Relaxed point defects in Ba2YBiO6 (C2/m)

Each is one defect in a periodic cell, named by the atoms that it adds and removes. Nearby atoms may have rearranged, and its site needn't be the most stable one. Unless it was free, the lattice is the bulk crystal's, which may come from another functional.

Ba in place of one Bi atom (Ba13Bi5O36Y6, charge -3), relaxed in r2SCAN:
60
Lattice="10.5083 0 -0.0002 5.2541 -9.1033 -0.0001 -3.4422 0 -9.9501" pbc="T T T"
Y 1.855 -2.995 -9.946
Y -3.392 -0.041 -9.946
O 9.014 -6.03 -9.389
O 3.921 -2.852 -9.036
O -1.327 -0.201 -9.039
Ba 8.771 -9.081 -8.681
Ba 3.571 -6.06 -8.688
Ba 8.778 -3.078 -8.675
O 1.579 -7.728 -8.48
O 6.341 -7.624 -8.518
O 6.343 -4.511 -8.518
O 1.548 -4.415 -8.49
O 6.433 -1.576 -8.502
O 1.191 -1.454 -8.5
Ba 10.554 -6.088 -7.457
Bi 5.301 -3.005 -7.461
Bi 0.046 -0.031 -7.461
O 9.023 -7.737 -6.451
O 4.248 -7.627 -6.408
O 4.265 -4.514 -6.404
O 9.037 -4.42 -6.434
O 4.158 -1.582 -6.422
O -1.091 -1.46 -6.423
Ba 12.34 -9.085 -6.248
Ba 7.027 -6.072 -6.239
Ba 1.821 -3.078 -6.246
O 6.679 -2.837 -5.887
O 1.415 -0.19 -5.88
O 1.588 -6.001 -5.531
Y 8.745 -2.997 -4.978
Y 3.484 -0.042 -4.978
Y 3.554 -6.066 -4.947
O 10.779 -9.077 -4.007
O 10.779 -3.051 -4.001
O 5.541 -6.07 -3.938
Ba 10.438 -6.063 -3.681
Ba 5.27 -3.006 -3.678
Ba 0.01 -0.026 -3.676
O 8.046 -7.58 -3.539
O 13.452 -7.635 -3.471
O 8.039 -4.549 -3.533
O 2.83 -1.586 -3.501
O 8.085 -1.442 -3.505
O 2.97 -4.494 -3.449
Bi 12.275 -9.059 -2.489
Bi 7.021 -6.069 -2.487
Bi 1.769 -3.076 -2.486
O 11.094 -7.64 -1.504
O 11.082 -4.496 -1.517
O 0.702 -1.589 -1.471
O 5.96 -1.444 -1.472
O 6.006 -7.588 -1.439
O 6 -4.553 -1.437
Ba 3.61 -6.067 -1.288
Ba 8.774 -3.007 -1.295
Ba 3.521 -0.026 -1.295
O 13.774 -9.077 -0.973
O 8.504 -6.066 -1.037
O 3.263 -3.046 -0.967
Y 10.49 -6.067 -0.024

Ba in place of one Bi atom (Ba13Bi5O36Y6, charge -2, atomic moments summing to 0.9 μB), loosely relaxed in r2SCAN:
60
Lattice="10.5083 0 -0.0002 5.2541 -9.1033 -0.0001 -3.4422 0 -9.9501" pbc="T T T"
O 8.999 -6.019 -9.34
O 3.889 -2.881 -9.01
O -1.359 -0.166 -9.013
Ba 8.772 -9.097 -8.685
Ba 3.593 -6.06 -8.695
Ba 8.777 -3.063 -8.683
O 1.559 -7.709 -8.473
O 6.331 -7.625 -8.525
O 6.331 -4.512 -8.525
O 1.526 -4.44 -8.493
O 6.415 -1.571 -8.519
O 1.17 -1.461 -8.516
Ba 10.554 -6.095 -7.458
Bi 5.301 -3.001 -7.462
Bi 0.045 -0.034 -7.462
O 9.042 -7.716 -6.451
O 4.258 -7.628 -6.399
O 4.28 -4.515 -6.396
O 9.066 -4.446 -6.433
O 4.18 -1.576 -6.405
O -1.072 -1.467 -6.407
Ba 7.008 -6.073 -6.231
Ba 1.823 -3.066 -6.241
Ba 7.083 0 -6.24
O 6.714 -2.871 -5.915
O 1.446 -0.156 -5.906
O 1.603 -5.981 -5.582
Y 8.752 -3.002 -4.963
Y 3.489 -0.04 -4.964
Y 3.572 -6.066 -4.946
O 10.774 -9.075 -3.997
O 10.777 -3.057 -3.993
O 5.534 -6.071 -3.931
Ba 10.449 -6.064 -3.681
Ba 5.274 -3.013 -3.691
Ba 0.015 -0.02 -3.687
O 8.047 -7.578 -3.539
O 13.423 -7.63 -3.49
O 8.042 -4.553 -3.534
O 2.941 -4.499 -3.467
O 2.829 -1.584 -3.507
O 8.085 -1.446 -3.513
Bi 12.275 -9.066 -2.489
Bi 7.021 -6.069 -2.487
Bi 1.769 -3.069 -2.485
O 11.122 -7.633 -1.487
O 11.109 -4.503 -1.5
O 0.7 -1.586 -1.465
O 5.961 -1.447 -1.463
O 6.002 -7.581 -1.435
O 5.998 -4.556 -1.438
Ba 3.597 -6.065 -1.294
Ba 8.771 -3.011 -1.281
Ba 3.515 -0.021 -1.282
O 13.776 -9.071 -0.98
O 8.51 -6.067 -1.044
O 3.265 -3.051 -0.976
Y 10.471 -6.067 -0.025
Y 5.292 -2.999 -0.01
Y 0.045 -0.039 -0.01

Y in place of one O atom (Ba12Bi6O35Y7, charge +5), loosely relaxed in r2SCAN:
60
Lattice="10.5083 0 -0.0002 5.2541 -9.1033 -0.0001 -3.4422 0 -9.9501" pbc="T T T"
Y -1.352 -1.63 -9.507
O 0.721 -1.068 -9.052
O 9.037 -6.275 -8.853
O 3.697 -2.761 -8.785
O 6.9 -1.685 -8.752
Ba 8.717 -9.022 -8.706
Ba 3.547 -5.889 -8.707
O 6.041 -4.562 -8.691
O 11.688 -7.635 -8.453
O 1.005 -4.551 -8.49
O 6.194 -7.464 -8.426
Ba 8.523 -3.926 -8.189
Bi 5.337 -3.006 -7.478
Bi 10.647 -6.167 -7.396
Bi 5.452 -9.022 -7.328
O -1.193 -1.458 -7.079
O 9.484 -7.547 -6.362
O 4.657 -1.407 -6.374
O 4.267 -4.435 -6.335
Ba 12.291 -9.096 -6.153
O 4.4 -7.72 -6.151
O 9.734 -4.663 -6.12
O 6.958 -3.283 -6.144
Ba 1.845 -3.178 -6.136
O 1.685 -0.415 -6.095
O 1.678 -6.2 -6.017
Ba 6.989 -6.099 -5.99
Y 3.58 -0.016 -5.017
Y 3.533 -6.046 -4.911
Y 8.794 -3.023 -4.9
O 10.651 -8.839 -3.848
O 5.405 -5.891 -3.787
Ba 5.352 -3.047 -3.788
O 10.677 -2.708 -3.83
O 7.908 -1.389 -3.796
O 7.798 -7.547 -3.73
Ba 10.531 -6.023 -3.744
Ba 5.302 -8.999 -3.646
O 2.632 -4.522 -3.57
O 8.04 -4.539 -3.552
O 2.955 -1.643 -3.58
O 13.393 -7.598 -3.457
Bi 12.257 -9.083 -2.534
Bi 6.993 -6.02 -2.454
Bi 1.752 -2.97 -2.508
Ba 8.981 -8.896 -1.654
O 5.922 -1.496 -1.529
O 1.11 -1.152 -1.386
O 11.372 -7.604 -1.315
O 5.955 -7.43 -1.278
Ba 3.466 -5.933 -1.265
O 6.119 -4.512 -1.257
O 11.186 -4.339 -1.315
O 8.615 -6.187 -1.168
Ba 8.699 -3.055 -1.229
O 8.445 -0.249 -1.049
O 3.125 -3.04 -0.81
Y 15.458 -8.953 -0.126
Y 10.465 -6.094 -0.081
Y 5.263 -2.966 -0.008

Y in place of one O atom (Ba12Bi6O35Y7, charge -1), loosely relaxed in r2SCAN:
60
Lattice="10.5083 0 -0.0002 5.2541 -9.1033 -0.0001 -3.4422 0 -9.9501" pbc="T T T"
Y 7.15 -6.115 -9.943
Ba 2.719 -0.292 -9.358
O 3.766 -2.945 -9.294
O 3.877 -9.022 -9.036
O 8.978 -6.617 -8.782
Ba 3.825 -5.881 -8.696
O 6.414 -4.533 -8.641
Ba 8.764 -2.872 -8.591
O 6.208 -7.57 -8.543
O 1.43 -4.546 -8.499
O 0.801 -1.642 -8.481
O 6.633 -0.724 -8.104
Y 10.185 -8.548 -7.914
Bi 5.346 -2.911 -7.555
Bi 5.228 -9.044 -7.442
Bi 10.866 -5.912 -7.347
O 3.953 -1.058 -6.853
O 9.584 -4.467 -6.653
O 4.119 -7.54 -6.473
Ba 7.216 -6.049 -6.354
O 4.259 -4.351 -6.353
Ba 1.865 -2.928 -6.268
O -0.891 -1.417 -6.234
O 6.752 -8.903 -6.005
O 9.692 -7.458 -6.021
O 6.978 -2.986 -5.96
O 1.602 -5.616 -5.689
Ba 7.373 -0.116 -5.739
Y 3.606 -5.968 -4.958
Y 8.897 -3.141 -4.979
Y 3.516 -0.011 -4.967
O 5.634 -6.171 -4.097
O 10.853 -3.239 -3.964
O 5.504 -0.195 -3.965
Ba 5.379 -3.061 -3.796
Ba 0.054 -0.014 -3.785
Ba 10.546 -6.221 -3.657
O 8.129 -4.721 -3.661
O 13.385 -7.571 -3.596
O 2.732 -1.613 -3.637
O 8.267 -1.617 -3.576
O 8.028 -7.68 -3.494
O 3.101 -4.51 -3.387
Bi 7.019 -6.122 -2.551
Bi 1.806 -3.143 -2.502
Bi 7.052 -0.082 -2.438
O 5.895 -4.65 -1.587
O 10.934 -7.684 -1.45
O 5.909 -7.544 -1.456
O 11.329 -4.672 -1.456
O 0.58 -1.686 -1.459
O 5.579 -1.595 -1.525
Ba 8.807 -3.258 -1.39
Ba 3.441 -0.059 -1.427
Ba 3.44 -6.183 -1.261
O 8.51 -5.999 -1.074
O 3.089 -3.064 -0.875
O 13.896 -8.644 -0.169
Y 5.179 -3.2 -0.154
Y 0.19 -0.074 -0.134

Y in place of one O atom (Ba12Bi6O35Y7, charge +4, atomic moments summing to 0.8 μB), loosely relaxed in r2SCAN:
60
Lattice="10.5083 0 -0.0002 5.2541 -9.1033 -0.0001 -3.4422 0 -9.9501" pbc="T T T"
Y -1.231 -1.663 -9.395
O 0.831 -1.116 -9.103
O 9.106 -6.273 -8.914
O 3.705 -2.708 -8.804
Ba 8.676 -9.007 -8.705
Ba 3.54 -5.888 -8.713
O 5.98 -4.536 -8.733
O 6.904 -1.666 -8.675
O 11.745 -7.615 -8.459
O 1.04 -4.54 -8.48
O 6.363 -7.4 -8.376
Ba 8.435 -3.968 -8.19
Bi 5.312 -2.993 -7.481
Bi 5.334 -8.948 -7.385
Bi 10.655 -6.163 -7.416
O -1.06 -1.735 -6.96
O 9.502 -7.566 -6.394
O 4.197 -4.404 -6.363
O 4.648 -1.409 -6.349
Ba 12.29 -9.09 -6.161
Ba 1.76 -3.092 -6.174
O 1.635 -0.312 -6.165
O 9.705 -4.704 -6.126
O 6.907 -3.337 -6.123
O 4.454 -7.668 -5.991
O 1.657 -6.21 -6.006
Ba 6.97 -6.14 -5.972
Y 8.802 -3.005 -4.952
Y 3.536 -0.01 -5.048
Y 3.512 -6.002 -4.909
O 10.633 -8.842 -3.865
Ba 10.524 -6.023 -3.753
O 5.384 -5.834 -3.765
Ba 5.336 -3.032 -3.814
O 10.648 -2.7 -3.784
O 7.909 -1.366 -3.847
Ba 5.28 -8.995 -3.655
O 7.788 -7.543 -3.739
O 2.605 -4.499 -3.552
O 2.913 -1.625 -3.591
O 13.359 -7.566 -3.451
O 8.049 -4.538 -3.546
Bi 12.257 -9.083 -2.551
Bi 6.99 -6.019 -2.46
Bi 1.742 -2.958 -2.474
Ba 8.972 -8.922 -1.666
O 5.954 -1.532 -1.585
O 11.361 -7.63 -1.312
O 5.925 -7.439 -1.317
Ba 3.483 -5.939 -1.276
O 11.162 -4.337 -1.309
Ba 8.691 -3.053 -1.253
O 1.175 -1.174 -1.287
O 8.608 -6.237 -1.167
O 6.158 -4.531 -1.229
O 8.487 -0.252 -1.092
O 3.14 -3.083 -0.809
Y 15.495 -8.981 -0.109
Y 10.457 -6.108 -0.094
Y 5.284 -2.964 -0.019

Y in place of one Bi atom (Ba12Bi5O36Y7, charge -2), loosely relaxed in r2SCAN:
60
Lattice="10.5083 0 -0.0002 5.2541 -9.1033 -0.0001 -3.4422 0 -9.9501" pbc="T T T"
Y 1.824 -3.018 -9.942
Y -3.429 -0.013 -9.941
O 8.989 -6.075 -9.053
O 3.831 -3.004 -8.968
O -1.423 -0.04 -8.967
Ba 3.47 -6.067 -8.666
Ba 8.835 -3.104 -8.652
Ba 8.833 -9.036 -8.648
O 11.71 -7.62 -8.559
O 1.191 -4.507 -8.557
O 6.355 -7.619 -8.52
O 6.365 -4.508 -8.521
O 6.376 -1.571 -8.524
O 1.133 -1.452 -8.525
Y 10.554 -6.067 -7.462
Bi 5.299 -3.031 -7.462
Bi 0.046 0.001 -7.462
O 4.233 -7.628 -6.402
O 9.41 -7.628 -6.367
O 4.245 -4.516 -6.404
O 9.399 -4.513 -6.365
O 4.214 -1.579 -6.396
O -1.028 -1.462 -6.4
Ba 12.275 -9.037 -6.274
Ba 7.132 -6.069 -6.256
Ba 1.77 -3.103 -6.274
O 6.769 -2.993 -5.957
O 1.514 -0.026 -5.956
O 1.609 -6.061 -5.87
Y 3.543 -6.068 -4.963
Y 8.775 -3.019 -4.98
Y 3.522 -0.013 -4.982
O 5.557 -6.072 -3.98
O 10.78 -3.036 -3.979
O 5.525 -0.005 -3.977
Ba 10.519 -6.066 -3.787
Ba 5.269 -3.031 -3.71
Ba 0.013 -0.002 -3.709
O 8.079 -7.566 -3.533
O 13.372 -7.618 -3.512
O 8.072 -4.565 -3.531
O 2.871 -4.514 -3.511
O 2.832 -1.563 -3.519
O 8.094 -1.464 -3.519
Bi 12.276 -9.09 -2.486
Bi 7.02 -6.067 -2.488
Bi 1.767 -3.046 -2.486
O 11.172 -7.622 -1.461
O 11.177 -4.517 -1.462
O 0.694 -1.566 -1.455
O 5.956 -1.469 -1.455
O 5.971 -7.571 -1.442
O 5.964 -4.57 -1.439
Ba 8.776 -3.029 -1.264
Ba 3.521 -0.004 -1.262
Ba 3.524 -6.067 -1.184
O 13.772 -9.099 -0.995
O 8.484 -6.065 -0.996
O 3.263 -3.026 -0.996
Y 10.499 -6.066 -0.01

Y in place of one Bi atom (Ba12Bi5O36Y7, charge -1, atomic moments summing to 0.9 μB), loosely relaxed in r2SCAN:
60
Lattice="10.5083 0 -0.0002 5.2541 -9.1033 -0.0001 -3.4422 0 -9.9501" pbc="T T T"
O 9.006 -6.075 -9.051
O 3.814 -3.006 -8.953
O -1.444 -0.037 -8.951
Ba 8.811 -9.061 -8.677
Ba 3.521 -6.063 -8.679
Ba 8.816 -3.077 -8.671
O 11.711 -7.608 -8.555
O 6.351 -7.628 -8.525
O 1.193 -4.517 -8.547
O 6.365 -4.503 -8.526
O 6.364 -1.552 -8.529
O 1.117 -1.473 -8.529
Y 10.555 -6.068 -7.461
Bi 5.301 -3.025 -7.464
Bi 0.044 -0.007 -7.46
O 4.235 -7.632 -6.398
O 9.407 -7.619 -6.377
O 4.249 -4.507 -6.398
O 9.398 -4.527 -6.369
O 4.23 -1.559 -6.395
O -1.018 -1.48 -6.394
Ba 12.293 -9.058 -6.253
Ba 7.08 -6.073 -6.245
Ba 1.79 -3.076 -6.245
O 6.789 -2.995 -5.972
O 1.53 -0.025 -5.971
O 1.595 -6.059 -5.871
Y 3.548 -6.064 -4.964
Y 8.777 -3.014 -4.956
Y 3.519 -0.016 -4.961
O 5.544 -6.073 -3.967
O 10.777 -3.042 -3.969
O 5.523 -0.001 -3.974
Ba 10.518 -6.066 -3.75
Ba 5.274 -3.032 -3.709
Ba 0.022 -0.001 -3.709
O 8.075 -7.56 -3.541
O 13.358 -7.62 -3.526
O 8.067 -4.57 -3.539
O 2.863 -4.51 -3.519
O 2.831 -1.559 -3.525
O 8.091 -1.466 -3.525
Bi 12.274 -9.093 -2.486
Bi 7.021 -6.068 -2.487
Bi 1.77 -3.042 -2.487
O 11.18 -7.626 -1.453
O 5.975 -7.566 -1.434
O 5.967 -4.576 -1.433
O 11.194 -4.515 -1.447
O 0.697 -1.567 -1.448
O 5.957 -1.472 -1.449
Ba 8.767 -3.032 -1.263
Ba 3.512 0 -1.264
Ba 3.526 -6.07 -1.223
O 13.774 -9.094 -1.004
O 8.499 -6.063 -1.007
O 3.265 -3.031 -0.999
Y 10.494 -6.071 -0.009
Y 5.268 -3.016 -0.014
Y 0.012 -0.019 -0.017

Bi in place of one O atom (Ba12Bi7O35Y6, charge +1), loosely relaxed in r2SCAN:
60
Lattice="10.5083 0 -0.0002 5.2541 -9.1033 -0.0001 -3.4422 0 -9.9501" pbc="T T T"
Bi 4.431 -7.934 -9.883
Y 1.846 -3.072 -9.936
O 8.981 -6.133 -8.897
O 3.84 -3.043 -8.904
Ba 8.851 -3.149 -8.673
Ba 3.397 0 -8.693
O 1.241 -1.527 -8.587
O 11.624 -7.507 -8.509
O 6.148 -7.378 -8.508
O 0.902 -4.519 -8.537
O 6.413 -4.439 -8.516
O 6.504 -1.508 -8.479
Ba 3.299 -5.62 -8.243
Bi 10.497 -6.081 -7.44
Bi 5.364 -2.971 -7.445
Bi -0.06 -0.126 -7.393
O 4.267 -1.482 -6.48
O 9.565 -7.573 -6.338
Ba 6.96 -6.105 -6.28
O 9.399 -4.687 -6.338
Ba 12.281 -9.102 -6.162
O 4.146 -7.677 -6.192
O 4.365 -4.412 -6.204
Ba 1.72 -2.985 -6.167
O -0.809 -1.704 -6.208
O 6.826 -9.002 -6.099
O 1.564 -5.933 -6.027
O 6.827 -2.941 -5.957
Y 3.495 -0.002 -5.08
Y 3.504 -6.085 -4.904
Y 8.753 -3.101 -4.92
O 5.498 -6.086 -3.973
O 5.497 -0.127 -3.961
Ba 5.271 -3.219 -3.792
O 10.659 -3.179 -3.825
O 2.626 -1.698 -3.849
Ba 0.032 -0.02 -3.787
Ba 10.52 -6.093 -3.738
O 8.184 -1.418 -3.569
O 8.091 -7.589 -3.515
O 13.235 -7.57 -3.498
O 2.753 -4.574 -3.498
O 8.041 -4.611 -3.46
Bi 6.968 -6.103 -2.512
Bi 1.715 -3.085 -2.479
Bi 7.067 -0.029 -2.5
Ba 3.926 -0.639 -1.912
O 5.895 -7.616 -1.506
O 6.237 -1.684 -1.463
O 11.145 -7.743 -1.393
O 5.893 -4.681 -1.421
O 11.223 -4.531 -1.359
O 0.861 -1.52 -1.309
Ba 3.497 -6.043 -1.224
Ba 8.76 -3.057 -1.248
O 3.335 -3.105 -1.105
O 13.745 -9.085 -0.965
O 8.359 -5.959 -0.832
Y 15.586 -9.09 -0.012
Y 10.527 -6.063 -0.01

Bi in place of one O atom (Ba12Bi7O35Y6, charge +3), loosely relaxed in r2SCAN:
60
Lattice="10.5083 0 -0.0002 5.2541 -9.1033 -0.0001 -3.4422 0 -9.9501" pbc="T T T"
Y 7.198 -6.123 -9.926
Bi 11.25 -7.167 -9.2
O 9.23 -6.55 -9.15
O 1.203 -5.11 -9.08
O -1.495 -0.198 -8.928
O 3.734 -3.147 -8.807
Ba 8.834 -3.035 -8.769
O 6.264 -7.714 -8.683
Ba 3.917 -5.965 -8.737
O 6.291 -1.54 -8.692
Ba 3.341 -0.239 -8.71
O 6.392 -4.527 -8.536
O 0.98 -1.681 -8.478
Bi 5.355 -2.984 -7.462
Bi 0.029 -0.044 -7.475
Bi 10.394 -5.965 -6.862
O 9.298 -4.307 -6.593
O 4.206 -7.582 -6.525
O 4.358 -1.396 -6.444
O 4.439 -4.476 -6.299
O -0.943 -1.357 -6.163
O 6.89 -8.997 -6.129
Ba 6.906 -6.031 -6.117
Ba 1.902 -2.958 -6.133
O 6.869 -2.826 -6.028
Ba 7.104 -0.137 -6.042
O 1.532 -5.618 -5.689
O 9.28 -7.151 -5.612
Y 3.536 -6.072 -5.075
Y 8.785 -3.032 -4.896
Y 3.51 -0.002 -4.893
Ba 5.273 -9.092 -3.855
O 10.719 -3.322 -3.932
O 5.374 -6.253 -3.796
O 7.961 -4.758 -3.757
Ba 5.318 -2.974 -3.753
O 5.454 -0.185 -3.787
O 13.195 -7.664 -3.713
O 2.975 -4.389 -3.712
O 2.659 -1.61 -3.75
Ba 10.446 -6.092 -3.468
O 8.116 -1.495 -3.425
O 7.759 -7.851 -3.245
Bi 1.791 -3.08 -2.593
Bi 12.318 -9.088 -2.42
Bi 6.995 -6.104 -2.439
Ba 3.473 -5.829 -1.777
O 0.618 -1.642 -1.698
O 6.139 -4.42 -1.578
O 11.18 -7.654 -1.441
O 11.477 -4.541 -1.307
Ba 8.718 -3.158 -1.253
O 3.36 -2.913 -1.167
O 6.193 -1.449 -1.165
Ba 3.672 -0.086 -1.237
O 8.675 -5.969 -1.133
O 13.903 -8.723 -0.921
O 5.86 -7.285 -0.929
Y 0.22 -0.335 -0.224
Y 5.261 -3.151 -0.024

Bi in place of one O atom (Ba12Bi7O35Y6, charge +5), loosely relaxed in r2SCAN:
60
Lattice="10.5083 0 -0.0002 5.2541 -9.1033 -0.0001 -3.4422 0 -9.9501" pbc="T T T"
O 9.157 -6.117 -8.926
O 3.819 -2.838 -8.877
Ba 3.614 -5.758 -8.804
Ba 8.888 -3.328 -8.809
O 0.837 -1.339 -8.771
Ba 8.912 -9.083 -8.701
O 6.292 -4.43 -8.674
O 11.892 -7.737 -8.468
O 1.148 -4.623 -8.547
O 6.674 -1.369 -8.461
O 6.572 -7.547 -8.286
Bi -2.191 -0.031 -8.195
Bi 10.622 -6.093 -7.433
Bi 5.354 -3.003 -7.444
Bi 5.718 -9.099 -7.304
O 4.107 -7.775 -6.694
O -1.232 -1.311 -6.717
O 9.532 -7.586 -6.401
O 4.32 -4.539 -6.407
O 9.666 -4.546 -6.345
O 4.431 -1.497 -6.319
Ba 7.154 -5.864 -6.139
Ba 1.882 -3.228 -6.125
O 6.899 -3.098 -6.078
O 1.604 -6.202 -6.008
Ba 11.932 -9.057 -5.72
O 1.523 -0.523 -5.737
Y 3.537 -6.102 -4.991
Y 8.793 -2.988 -4.996
Y 8.743 -9.101 -4.93
O 5.421 -6.005 -3.896
O 10.665 -2.843 -3.835
O 10.503 -8.846 -3.69
O 7.818 -7.573 -3.709
Ba 10.509 -6.001 -3.68
O 2.643 -4.552 -3.703
Ba 5.258 -3.111 -3.709
O 7.836 -1.447 -3.716
Ba -0.017 -0.008 -3.688
O 8.064 -4.594 -3.643
O 2.874 -1.604 -3.554
O 13.306 -7.689 -3.547
Bi 7.022 -6.064 -2.521
Bi 1.781 -3.029 -2.5
Bi 6.914 -0.021 -2.46
O 5.832 -1.51 -1.498
O 5.93 -7.501 -1.42
Ba 3.49 -5.945 -1.368
O 11.273 -4.509 -1.385
Ba 3.544 -0.018 -1.405
O 6.171 -4.56 -1.326
Ba 8.75 -3.163 -1.344
O 0.942 -1.482 -1.292
O 11.403 -7.653 -1.224
O 8.622 -6.223 -1.126
O 3.359 -3.215 -1.12
O 8.365 -0.409 -1.058
Y 15.465 -9.084 -0.467
Y 10.547 -6.089 -0.011
Y 5.269 -3.001 -0.036

Bi in place of one O atom (Ba12Bi7O35Y6, charge -1), loosely relaxed in r2SCAN:
60
Lattice="10.5083 0 -0.0002 5.2541 -9.1033 -0.0001 -3.4422 0 -9.9501" pbc="T T T"
Y 1.765 -3 -9.928
O -1.523 -0.225 -8.979
O 8.969 -6.225 -8.915
Ba 3.97 -5.679 -8.936
Ba 8.804 -3.052 -8.775
O 3.721 -3.028 -8.832
O 6.297 -1.732 -8.828
Ba 8.827 -9.031 -8.661
O 1.158 -1.252 -8.727
O 6.085 -7.486 -8.601
O 6.376 -4.517 -8.55
O 0.738 -4.156 -8.456
Bi 1.705 -7.564 -8.134
Bi 5.258 -9.089 -7.521
Bi 5.346 -2.994 -7.476
Bi 10.411 -5.829 -7.269
O 9.082 -4.504 -6.521
O 4.328 -4.482 -6.353
O -0.845 -1.553 -6.356
O 4.418 -1.421 -6.444
Ba 1.83 -2.905 -6.3
O 6.919 -9.081 -6.194
O 4.398 -7.742 -6.17
Ba 6.937 -6.109 -6.211
O 9.39 -7.309 -6.015
O 6.81 -2.967 -5.976
Ba 7.105 -0.385 -5.764
O 1.379 -5.416 -5.652
Y 3.371 -6.065 -5.081
Y 8.787 -9.089 -5.002
Y 8.827 -3.095 -4.946
Ba 5.337 -9.07 -3.883
O 5.379 -6.14 -3.89
O 10.72 -3.3 -3.948
O 2.677 -1.636 -3.784
O 5.385 -0.201 -3.753
O 13.092 -7.632 -3.656
Ba 5.263 -3.13 -3.672
O 7.968 -7.636 -3.567
Ba 10.44 -6.161 -3.64
O 7.869 -4.568 -3.624
O 8.199 -1.467 -3.508
O 3.05 -4.583 -3.446
Bi 1.819 -3.145 -2.601
Bi 6.969 -6.124 -2.526
Bi 7.03 -0.037 -2.428
O 0.663 -1.707 -1.648
O 6.094 -7.714 -1.499
O 11.421 -4.59 -1.371
O 6.221 -1.633 -1.388
O 11.166 -7.75 -1.337
O 8.669 -5.984 -1.263
O 5.992 -4.695 -1.276
Ba 8.747 -3.098 -1.31
Ba 3.531 -0.035 -1.3
Ba 3.546 -6.123 -1.236
O 3.348 -2.835 -1.163
O 13.817 -8.931 -1.035
Y 0.052 -0.262 -0.294
Y 10.584 -6.088 -0.014

Bi in place of one O atom (Ba12Bi7O35Y6, charge +2, atomic moments summing to 0.8 μB), loosely relaxed in r2SCAN:
60
Lattice="10.5083 0 -0.0002 5.2541 -9.1033 -0.0001 -3.4422 0 -9.9501" pbc="T T T"
Bi 4.483 -7.906 -9.917
Y 1.835 -3.068 -9.941
O 9.016 -6.162 -8.899
O 3.799 -3.034 -8.869
Ba 8.862 -3.136 -8.667
O 1.117 -1.437 -8.732
Ba 3.375 -0.008 -8.695
O 11.694 -7.507 -8.506
O 6.126 -7.376 -8.547
O 0.917 -4.513 -8.529
O 6.388 -4.45 -8.524
O 6.493 -1.518 -8.475
Ba 3.315 -5.618 -8.246
Bi 10.521 -6.087 -7.436
Bi 5.358 -2.974 -7.439
Bi -0.101 -0.111 -7.368
O 4.265 -1.49 -6.465
O 9.595 -7.589 -6.344
Ba 6.961 -6.093 -6.276
O 9.405 -4.698 -6.341
O 4.136 -7.667 -6.19
O 4.359 -4.427 -6.212
Ba 1.72 -2.987 -6.151
O -0.787 -1.72 -6.219
O 6.824 -9.006 -6.132
Ba 6.998 -0.009 -6.145
O 1.577 -5.924 -6.033
O 6.83 -2.962 -5.962
Y 3.489 -0.001 -5.082
Y 3.491 -6.082 -4.895
Y 8.755 -3.102 -4.923
O 5.477 -6.118 -3.943
O 5.468 -0.145 -3.939
Ba 5.27 -3.214 -3.801
O 10.653 -3.152 -3.816
O 2.637 -1.691 -3.842
Ba 0.032 -0.023 -3.769
Ba 10.521 -6.092 -3.733
O 8.173 -1.406 -3.582
O 8.073 -7.61 -3.487
O 13.204 -7.564 -3.488
O 2.736 -4.568 -3.513
O 8.044 -4.617 -3.472
Bi 6.971 -6.095 -2.523
Bi 1.715 -3.081 -2.482
Bi 7.052 -0.031 -2.496
Ba 3.911 -0.655 -1.896
O 6.227 -1.693 -1.479
O 11.116 -7.762 -1.369
O 5.961 -7.58 -1.397
O 5.943 -4.674 -1.401
O 11.219 -4.514 -1.359
O 0.899 -1.495 -1.304
Ba 3.52 -6.038 -1.232
Ba 8.742 -3.058 -1.25
O 3.35 -3.132 -1.135
O 13.745 -9.085 -0.97
O 8.409 -6.003 -0.86
Y 10.578 -6.032 -0.003
Y 10.315 -0.014 -0.009

Bi in place of one O atom (Ba12Bi7O35Y6, charge +4, atomic moments summing to 0.9 μB), loosely relaxed in r2SCAN:
60
Lattice="10.5083 0 -0.0002 5.2541 -9.1033 -0.0001 -3.4422 0 -9.9501" pbc="T T T"
Y 7.184 -6.108 -9.912
Bi 11.308 -7.227 -9.206
O 9.259 -6.546 -8.957
O 1.109 -5.11 -9.029
O -1.5 -0.202 -8.93
O 3.708 -3.168 -8.754
Ba 8.811 -2.99 -8.791
O 6.259 -7.73 -8.705
Ba 3.922 -5.961 -8.693
O 6.27 -1.561 -8.727
Ba 3.348 -0.228 -8.635
O 6.388 -4.533 -8.526
O 0.957 -1.704 -8.47
Bi 0.031 -0.055 -7.474
Bi 5.367 -2.988 -7.439
Bi 10.323 -5.785 -7.012
O 9.065 -4.301 -6.59
O 4.267 -7.586 -6.499
O 4.354 -1.427 -6.41
O 4.49 -4.49 -6.256
O 6.92 -9.01 -6.153
O -0.943 -1.35 -6.151
Ba 6.91 -6.074 -6.099
Ba 1.956 -2.954 -6.143
O 6.853 -2.756 -5.995
Ba 7.069 -0.078 -6.034
O 9.466 -7.28 -5.891
O 1.589 -5.768 -5.941
Y 3.551 -6.089 -5.074
Y 8.78 -9.096 -4.9
Y 8.761 -2.988 -4.861
O 10.729 -3.392 -3.996
Ba 5.288 -9.082 -3.891
O 5.363 -6.261 -3.755
O 2.894 -4.444 -3.752
Ba 5.286 -2.979 -3.753
O 2.646 -1.622 -3.786
O 13.191 -7.666 -3.707
O 7.958 -4.756 -3.747
O 5.437 -0.164 -3.728
Ba 10.467 -6.117 -3.541
O 8.143 -1.476 -3.355
O 7.794 -7.803 -3.295
Bi 1.77 -3.088 -2.622
Bi 12.326 -9.072 -2.396
Bi 7.001 -6.088 -2.431
Ba 3.449 -5.813 -1.758
O 0.562 -1.662 -1.761
O 6.117 -4.442 -1.53
O 11.266 -7.588 -1.417
O 11.475 -4.539 -1.302
Ba 8.705 -3.179 -1.212
O 3.362 -2.903 -1.209
Ba 3.701 -0.048 -1.237
O 8.677 -5.994 -1.125
O 6.222 -1.412 -1.111
O 5.851 -7.28 -0.859
O 13.933 -8.629 -0.836
Y 0.242 -0.384 -0.247
Y 5.257 -3.121 -0.018
